Relaxed structures from a DFT study of Sn on Ge's site at the perfect screw dislocation in Ge (Fd-3m)

They can include metastable forms and reference structures, such as a clean host or a free molecule. Learned potentials proposed many of the starting structures, and made any amorphous part.

The defect in the dipole's cell (Ge575Sn), relaxed in r2SCAN:
576
Lattice="21.2816 -19.7002 2.0054 20.7081 19.7002 -2.014 0 0 16.0607" pbc="T T T"
Ge 30.17 10.256 -1
Ge 27.836 9.482 -0.771
Ge 13.868 6.903 -0.659
Ge 13.873 9.361 -0.724
Ge 25.519 6.196 -0.56
Ge 16.19 10.203 -0.583
Ge 23.175 10.287 -0.564
Ge 25.487 13.591 -0.604
Ge 18.554 6.137 -0.488
Ge 20.868 6.983 -0.477
Ge 20.857 9.443 -0.521
Ge 16.189 12.663 -0.549
Ge 23.166 12.748 -0.513
Ge 18.503 13.506 -0.471
Ge 18.586 3.68 -0.342
Ge 18.478 15.965 -0.335
Ge 20.783 16.823 -0.312
Ge 20.72 19.278 -0.055
Ge 14.19 -0.475 0.05
Ge 16.448 0.379 -0.032
Ge 40.816 0.405 0.003
Ge 5.839 0.473 0.086
Ge 30.075 0.553 0.282
Ge 25.751 -3.662 0.41
Ge 14.115 -2.938 0.374
Ge 5.717 2.921 0.374
Ge 36.189 3.666 0.397
Ge 28.07 -2.816 0.553
Sn 33.746 2.747 0.581
Ge 8.049 3.67 0.629
Ge 11.825 -6.295 0.749
Ge 11.836 -3.875 0.669
Ge 8.047 6.15 0.732
Ge 30.461 -6.974 0.87
Ge 31.346 6.97 0.884
Ge 10.361 9.419 1.01
Ge 31.356 9.433 0.954
Ge 9.471 -6.984 1.087
Ge 10.361 6.952 1.091
Ge 32.777 -6.173 1.229
Ge 28.992 6.279 1.219
Ge 12.697 10.191 1.237
Ge 32.776 -3.694 1.329
Ge 28.98 3.859 1.294
Ge 26.676 10.291 1.289
Ge 26.674 12.759 1.35
Ge 7.064 -2.773 1.441
Ge 12.754 2.798 1.405
Ge 15.051 6.106 1.398
Ge 17.363 9.399 1.442
Ge 24.349 9.472 1.425
Ge 22.041 6.168 1.539
Ge 17.372 6.941 1.493
Ge 24.356 7.013 1.459
Ge 19.68 10.243 1.486
Ge 19.67 12.701 1.531
Ge 15.018 13.47 1.451
Ge 21.983 13.547 1.52
Ge 4.749 -3.64 1.564
Ge 35.118 -2.966 1.597
Ge 26.702 2.92 1.587
Ge 15.071 3.645 1.55
Ge 10.755 -0.567 1.674
Ge 19.759 2.856 1.702
Ge 22.064 3.708 1.678
Ge 21.95 16.004 1.664
Ge 34.991 -0.522 1.874
Ge 26.633 0.457 1.91
Ge 17.541 -0.454 2.036
Ge 24.375 -0.397 1.993
Ge 2.294 0.44 1.989
Ge 12.972 0.37 1.964
Ge 19.842 0.403 1.982
Ge 37.303 0.373 1.979
Ge 6.974 -0.339 2.116
Ge 20.047 -16.839 2.274
Ge 22.352 -15.983 2.297
Ge 22.237 -3.696 2.303
Ge 17.595 -2.911 2.278
Ge 24.542 -2.842 2.347
Ge 22.323 -13.525 2.434
Ge 19.959 -6.994 2.44
Ge 22.272 -6.152 2.449
Ge 15.287 -3.756 2.384
Ge 37.293 2.825 2.369
Ge 4.548 3.742 2.388
Ge 17.673 -12.744 2.478
Ge 24.638 -12.684 2.511
Ge 17.658 -10.289 2.53
Ge 24.635 -10.223 2.545
Ge 19.974 -9.451 2.485
Ge 15.3 -6.212 2.524
Ge 15.359 -13.581 2.57
Ge 26.956 -6.921 2.62
Ge 10.625 -2.892 2.615
Ge 12.984 -9.497 2.738
Ge 26.952 -9.379 2.685
Ge 12.988 -7.046 2.743
Ge 29.31 -3.652 2.69
Ge 29.294 -6.126 2.812
Ge 9.202 3.007 2.763
Ge 32.473 3.694 2.783
Ge 32.53 6.148 2.836
Ge 30.097 0.6 2.931
Ge 9.104 0.597 3.048
Ge 30.173 10.268 3.022
Ge 33.983 -7.057 3.235
Ge 8.298 -6.127 3.166
Ge 30.147 3.01 3.247
Ge 11.55 6.113 3.17
Ge 8.315 -3.653 3.285
Ge 11.553 3.643 3.315
Ge 27.841 7.021 3.292
Ge 13.865 9.397 3.299
Ge 27.843 9.482 3.276
Ge 31.621 -2.889 3.356
Ge 13.873 6.931 3.364
Ge 16.192 10.208 3.436
Ge 23.172 10.278 3.448
Ge 25.483 13.578 3.397
Ge 18.547 6.129 3.525
Ge 25.52 6.201 3.465
Ge 20.862 6.976 3.534
Ge 20.854 9.435 3.49
Ge 16.185 12.665 3.47
Ge 23.165 12.738 3.498
Ge 18.497 13.515 3.546
Ge 36.29 -3.776 3.599
Ge 3.545 -2.837 3.633
Ge 16.263 2.817 3.617
Ge 25.538 3.743 3.592
Ge 38.592 -2.914 3.695
Ge 23.234 2.893 3.708
Ge 18.575 3.669 3.669
Ge 18.473 15.975 3.685
Ge 20.778 16.826 3.709
Ge 38.535 -0.454 3.933
Ge 27.968 -0.341 3.863
Ge 3.38 -0.392 3.986
Ge 21.005 -0.421 4.022
Ge 16.309 0.371 3.989
Ge 23.287 0.439 3.99
Ge 33.963 0.375 4.004
Ge 40.838 0.402 3.99
Ge 20.695 19.28 3.989
Ge 13.99 -0.49 4.099
Ge 5.638 0.46 4.067
Ge 23.527 -16.807 4.277
Ge 18.891 -16.028 4.332
Ge 18.764 -3.731 4.304
Ge 21.07 -2.876 4.279
Ge 31.75 -0.565 4.302
Ge 18.79 -6.188 4.441
Ge 25.743 -3.64 4.421
Ge 14.112 -2.939 4.388
Ge 5.715 2.923 4.391
Ge 36.066 3.647 4.428
Ge 18.838 -13.565 4.464
Ge 25.81 -13.501 4.521
Ge 21.154 -12.718 4.454
Ge 21.144 -10.257 4.495
Ge 23.463 -9.415 4.537
Ge 16.475 -7.028 4.52
Ge 23.454 -6.953 4.483
Ge 28.059 -2.776 4.538
Ge 14.166 -12.786 4.631
Ge 16.48 -9.487 4.554
Ge 25.774 -6.107 4.58
Ge 11.779 -3.688 4.645
Ge 33.744 2.802 4.611
Ge 28.131 -12.686 4.695
Ge 14.164 -10.33 4.695
Ge 28.131 -10.229 4.709
Ge 7.994 3.86 4.685
Ge 11.78 -6.167 4.75
Ge 8.003 6.28 4.763
Ge 30.467 -6.985 4.89
Ge 31.346 6.978 4.904
Ge 30.459 -9.446 4.964
Ge 10.365 9.429 5.026
Ge 31.35 9.437 4.975
Ge 9.465 -6.966 5.112
Ge 10.357 6.968 5.099
Ge 32.822 -6.296 5.226
Ge 32.831 -3.875 5.302
Ge 29.034 6.159 5.253
Ge 12.694 10.211 5.281
Ge 26.657 10.317 5.303
Ge 7.074 -2.815 5.421
Ge 29.017 3.679 5.371
Ge 15.051 6.089 5.411
Ge 24.343 9.472 5.442
Ge 26.657 12.772 5.369
Ge 12.764 2.759 5.451
Ge 17.371 6.932 5.509
Ge 24.346 7.013 5.476
Ge 17.365 9.393 5.456
Ge 19.683 10.241 5.498
Ge 19.675 12.702 5.54
Ge 15.016 13.483 5.47
Ge 21.991 13.549 5.531
Ge 4.756 -3.661 5.565
Ge 35.112 -2.94 5.597
Ge 26.693 2.922 5.615
Ge 15.08 3.622 5.569
Ge 22.032 6.172 5.553
Ge 9.073 0.551 5.689
Ge 19.751 2.858 5.713
Ge 22.057 3.713 5.689
Ge 21.963 16.01 5.674
Ge 35.186 -0.474 5.917
Ge 26.831 0.473 5.894
Ge 17.535 -0.457 6.001
Ge 6.857 -0.387 5.98
Ge 24.512 -0.389 6.003
Ge 19.818 0.403 5.97
Ge 37.444 0.377 6.004
Ge 12.854 0.325 6.128
Ge 2.289 0.437 6.057
Ge 20.067 -16.845 6.295
Ge 22.367 -15.993 6.313
Ge 22.247 -3.688 6.323
Ge 17.587 -2.911 6.284
Ge 22.331 -13.533 6.448
Ge 15.282 -3.76 6.402
Ge 24.559 -2.836 6.373
Ge 37.279 2.821 6.359
Ge 4.548 3.741 6.403
Ge 17.66 -12.754 6.496
Ge 24.645 -12.689 6.526
Ge 17.651 -10.294 6.547
Ge 19.97 -9.453 6.503
Ge 19.96 -6.993 6.459
Ge 15.3 -6.217 6.531
Ge 22.277 -6.148 6.467
Ge 15.341 -13.592 6.602
Ge 24.635 -10.231 6.559
Ge 26.951 -6.95 6.627
Ge 9.204 2.874 6.63
Ge 12.977 -9.494 6.723
Ge 26.96 -9.416 6.693
Ge 12.978 -7.034 6.707
Ge 29.27 -3.66 6.675
Ge 32.507 3.64 6.732
Ge 29.274 -6.131 6.82
Ge 10.627 -3.021 6.779
Ge 32.521 6.118 6.837
Ge 31.718 -0.611 6.944
Ge 30.167 10.264 7.037
Ge 10.726 -0.611 7.063
Ge 8.277 -6.124 7.191
Ge 31.623 -3.023 7.225
Ge 11.53 6.108 7.177
Ge 33.976 -7.032 7.299
Ge 8.275 -3.655 7.333
Ge 11.514 3.635 7.298
Ge 27.829 7.035 7.259
Ge 13.873 9.36 7.304
Ge 27.834 9.485 7.262
Ge 30.193 2.878 7.386
Ge 13.868 6.902 7.37
Ge 16.191 10.202 7.445
Ge 25.487 13.592 7.426
Ge 18.554 6.136 7.543
Ge 25.518 6.197 7.473
Ge 20.857 9.443 7.509
Ge 23.174 10.287 7.465
Ge 16.19 12.662 7.477
Ge 23.166 12.749 7.517
Ge 36.279 -3.759 7.602
Ge 3.568 -2.841 7.638
Ge 16.28 2.825 7.644
Ge 25.525 3.739 7.617
Ge 20.867 6.983 7.553
Ge 18.503 13.507 7.558
Ge 38.583 -2.91 7.72
Ge 23.22 2.892 7.717
Ge 18.585 3.679 7.688
Ge 18.479 15.966 7.693
Ge 20.784 16.822 7.717
Ge 33.849 0.324 7.872
Ge 38.531 -0.456 8.002
Ge 3.522 -0.392 8.007
Ge 20.979 -0.422 8.01
Ge 27.85 -0.387 8.029
Ge 16.448 0.38 7.998
Ge 23.28 0.435 7.956
Ge 40.813 0.405 8.033
Ge 20.72 19.277 7.973
Ge 14.19 -0.474 8.08
Ge 5.839 0.473 8.115
Ge 23.524 -16.806 8.307
Ge 18.876 -16.021 8.329
Ge 18.755 -3.726 8.315
Ge 21.061 -2.876 8.29
Ge 30.067 0.551 8.321
Ge 25.751 -3.663 8.44
Ge 14.115 -2.938 8.405
Ge 5.721 2.921 8.404
Ge 36.074 3.624 8.431
Ge 18.842 -13.564 8.475
Ge 25.812 -13.5 8.546
Ge 21.156 -12.72 8.463
Ge 21.144 -10.261 8.508
Ge 16.465 -7.03 8.536
Ge 23.452 -6.96 8.499
Ge 18.781 -6.186 8.455
Ge 14.147 -12.774 8.649
Ge 16.473 -9.489 8.57
Ge 23.461 -9.419 8.55
Ge 25.772 -6.125 8.593
Ge 28.068 -2.816 8.585
Ge 33.759 2.758 8.565
Ge 14.145 -10.305 8.709
Ge 11.836 -3.874 8.7
Ge 8.052 3.67 8.66
Ge 28.125 -12.664 8.762
Ge 28.127 -10.211 8.755
Ge 11.825 -6.293 8.78
Ge 8.048 6.15 8.762
Ge 30.462 -6.971 8.899
Ge 31.347 6.975 8.915
Ge 30.464 -9.438 8.981
Ge 10.361 9.418 9.039
Ge 31.355 9.437 8.987
Ge 9.469 -6.978 9.121
Ge 10.362 6.952 9.121
Ge 32.777 -6.17 9.257
Ge 28.982 3.86 9.331
Ge 28.994 6.28 9.251
Ge 12.698 10.19 9.265
Ge 26.673 10.294 9.32
Ge 32.777 -3.691 9.357
Ge 12.754 2.799 9.435
Ge 15.051 6.107 9.428
Ge 26.673 12.762 9.381
Ge 7.064 -2.772 9.47
Ge 17.371 6.941 9.523
Ge 24.353 7.015 9.49
Ge 17.363 9.4 9.472
Ge 24.347 9.474 9.456
Ge 19.679 10.244 9.515
Ge 15.016 13.473 9.472
Ge 21.982 13.547 9.55
Ge 4.75 -3.64 9.595
Ge 35.109 -2.941 9.616
Ge 26.702 2.921 9.622
Ge 15.071 3.645 9.581
Ge 22.038 6.168 9.569
Ge 19.669 12.702 9.56
Ge 10.755 -0.566 9.704
Ge 19.755 2.856 9.732
Ge 22.058 3.708 9.708
Ge 21.95 16.004 9.694
Ge 34.984 -0.491 9.902
Ge 26.631 0.456 9.944
Ge 24.373 -0.398 10.025
Ge 2.294 0.439 10.017
Ge 12.972 0.371 9.995
Ge 19.84 0.402 10.013
Ge 37.303 0.374 10.014
Ge 17.54 -0.454 10.067
Ge 6.974 -0.338 10.146
Ge 20.042 -16.84 10.305
Ge 22.348 -15.984 10.327
Ge 22.235 -3.7 10.333
Ge 17.594 -2.911 10.309
Ge 15.287 -3.755 10.414
Ge 24.54 -2.845 10.377
Ge 37.258 2.823 10.386
Ge 4.55 3.741 10.416
Ge 22.322 -13.526 10.464
Ge 17.656 -12.766 10.508
Ge 24.637 -12.685 10.541
Ge 19.965 -9.461 10.515
Ge 19.954 -7.002 10.47
Ge 22.268 -6.157 10.479
Ge 15.335 -13.607 10.602
Ge 17.647 -10.304 10.56
Ge 24.634 -10.224 10.575
Ge 26.955 -6.923 10.65
Ge 15.3 -6.212 10.555
Ge 10.625 -2.891 10.646
Ge 26.951 -9.381 10.715
Ge 29.308 -3.656 10.721
Ge 32.545 3.642 10.686
Ge 12.983 -9.495 10.769
Ge 12.987 -7.045 10.774
Ge 29.293 -6.129 10.843
Ge 9.203 3.007 10.794
Ge 32.542 6.113 10.84
Ge 30.095 0.593 10.962
Ge 30.169 10.277 11.047
Ge 9.104 0.598 11.078
Ge 8.295 -6.12 11.197
Ge 30.193 3.003 11.25
Ge 11.55 6.114 11.2
Ge 33.982 -7.058 11.261
Ge 8.313 -3.648 11.316
Ge 11.554 3.643 11.346
Ge 27.84 7.023 11.321
Ge 13.865 9.398 11.328
Ge 27.841 9.484 11.306
Ge 31.62 -2.899 11.385
Ge 13.873 6.932 11.394
Ge 25.482 13.58 11.429
Ge 25.518 6.203 11.494
Ge 20.853 9.436 11.521
Ge 16.191 10.211 11.463
Ge 23.17 10.279 11.479
Ge 16.183 12.669 11.495
Ge 23.164 12.739 11.529
Ge 36.288 -3.772 11.612
Ge 16.262 2.817 11.648
Ge 25.527 3.745 11.618
Ge 18.545 6.13 11.555
Ge 20.861 6.977 11.565
Ge 18.496 13.515 11.575
Ge 38.591 -2.914 11.723
Ge 3.545 -2.836 11.663
Ge 23.226 2.892 11.736
Ge 18.573 3.67 11.7
Ge 18.472 15.975 11.713
Ge 20.777 16.826 11.738
Ge 27.967 -0.345 11.896
Ge 38.539 -0.455 11.964
Ge 3.38 -0.392 12.015
Ge 16.309 0.371 12.019
Ge 23.285 0.438 12.021
Ge 33.964 0.364 12.039
Ge 40.84 0.401 12.018
Ge 20.696 19.28 12.018
Ge 13.99 -0.49 12.13
Ge 21.003 -0.422 12.052
Ge 5.638 0.46 12.097
Ge 23.529 -16.808 12.304
Ge 18.865 -16.028 12.349
Ge 18.763 -3.732 12.334
Ge 21.069 -2.878 12.309
Ge 31.749 -0.579 12.328
Ge 14.112 -2.938 12.419
Ge 5.715 2.923 12.421
Ge 18.834 -13.568 12.493
Ge 21.151 -12.721 12.482
Ge 21.141 -10.26 12.525
Ge 16.475 -7.03 12.549
Ge 23.452 -6.956 12.513
Ge 18.789 -6.19 12.471
Ge 25.741 -3.643 12.451
Ge 36.068 3.646 12.461
Ge 25.81 -13.503 12.551
Ge 16.478 -9.49 12.584
Ge 23.46 -9.418 12.566
Ge 25.771 -6.111 12.61
Ge 28.057 -2.782 12.568
Ge 33.746 2.798 12.587
Ge 14.164 -12.787 12.658
Ge 28.13 -12.688 12.725
Ge 14.163 -10.331 12.725
Ge 28.129 -10.231 12.739
Ge 11.779 -3.686 12.676
Ge 7.994 3.86 12.716
Ge 11.78 -6.165 12.781
Ge 8.002 6.279 12.794
Ge 30.466 -6.99 12.92
Ge 31.348 6.973 12.909
Ge 30.458 -9.45 12.994
Ge 31.349 9.434 12.989
Ge 9.463 -6.959 13.142
Ge 10.357 6.967 13.13
Ge 10.365 9.427 13.056
Ge 32.822 -6.305 13.255
Ge 32.83 -3.886 13.33
Ge 29.038 6.154 13.276
Ge 12.694 10.209 13.312
Ge 26.657 10.317 13.333
Ge 29.018 3.673 13.371
Ge 15.05 6.09 13.441
Ge 26.656 12.773 13.4
Ge 7.074 -2.814 13.453
Ge 12.764 2.76 13.483
Ge 17.37 6.935 13.539
Ge 24.345 7.013 13.506
Ge 17.364 9.397 13.486
Ge 24.342 9.473 13.472
Ge 19.682 10.241 13.529
Ge 15.017 13.478 13.5
Ge 4.755 -3.66 13.596
Ge 35.117 -2.963 13.617
Ge 26.691 2.921 13.629
Ge 15.08 3.623 13.6
Ge 22.031 6.172 13.583
Ge 19.673 12.702 13.571
Ge 21.989 13.55 13.562
Ge 9.073 0.551 13.72
Ge 19.75 2.858 13.743
Ge 22.055 3.714 13.719
Ge 21.961 16.011 13.705
Ge 35.201 -0.509 13.93
Ge 26.83 0.473 13.923
Ge 17.535 -0.457 14.032
Ge 6.857 -0.386 14.011
Ge 24.512 -0.39 14.033
Ge 19.817 0.403 14
Ge 37.449 0.373 14.036
Ge 2.289 0.437 14.087
Ge 12.854 0.325 14.159
Ge 20.062 -16.844 14.307
Ge 22.364 -15.993 14.334
Ge 17.587 -2.911 14.314
Ge 15.282 -3.76 14.432
Ge 22.246 -3.689 14.353
Ge 24.558 -2.837 14.403
Ge 37.31 2.824 14.376
Ge 4.544 3.741 14.431
Ge 22.33 -13.534 14.476
Ge 17.66 -12.755 14.526
Ge 19.969 -9.453 14.533
Ge 19.96 -6.994 14.489
Ge 22.276 -6.149 14.497
Ge 15.34 -13.593 14.628
Ge 24.643 -12.692 14.555
Ge 17.651 -10.295 14.577
Ge 24.632 -10.234 14.589
Ge 15.3 -6.217 14.561
Ge 26.957 -9.422 14.723
Ge 12.978 -7.035 14.737
Ge 26.945 -6.958 14.657
Ge 29.26 -3.679 14.704
Ge 9.203 2.874 14.661
Ge 32.449 3.674 14.652
Ge 12.977 -9.494 14.752
Ge 10.627 -3.02 14.809
Ge 32.513 6.133 14.849
Ge 29.267 -6.145 14.851
Ge 31.699 -0.653 14.961
Ge 10.726 -0.611 15.094
Ge 8.277 -6.123 15.222
Ge 11.53 6.108 15.208
Ge 33.976 -7.034 15.331
Ge 31.608 -3.054 15.252
Ge 11.513 3.635 15.329
Ge 27.832 7.031 15.284
Ge 8.275 -3.654 15.364
Ge 30.174 2.879 15.392
Ge 36.281 -3.766 15.632
Ge 25.528 3.738 15.639
Ge 3.566 -2.84 15.669
Ge 16.281 2.825 15.675
Ge 23.223 2.892 15.744
Ge 38.584 -2.913 15.75
Ge 33.85 0.2 15.872
Ge 38.535 -0.46 16.033
Ge 3.521 -0.392 16.038
Ge 20.98 -0.422 16.039
Ge 23.28 0.435 15.985
Ge 27.856 -0.386 16.057
Ge 23.52 -16.805 16.332
Ge 18.897 -16.019 16.348
Ge 18.756 -3.726 16.345
Ge 21.062 -2.875 16.32
Ge 18.846 -13.56 16.503
Ge 21.159 -12.718 16.492
Ge 21.146 -10.259 16.538
Ge 23.452 -6.959 16.53
Ge 18.782 -6.185 16.485
Ge 25.811 -13.501 16.576
Ge 16.474 -9.488 16.601
Ge 23.463 -9.418 16.58
Ge 16.466 -7.029 16.566
Ge 25.772 -6.125 16.623
Ge 14.149 -12.776 16.677
Ge 14.145 -10.307 16.739
Ge 28.124 -12.666 16.793
Ge 28.126 -10.213 16.786
Ge 30.463 -9.441 17.012
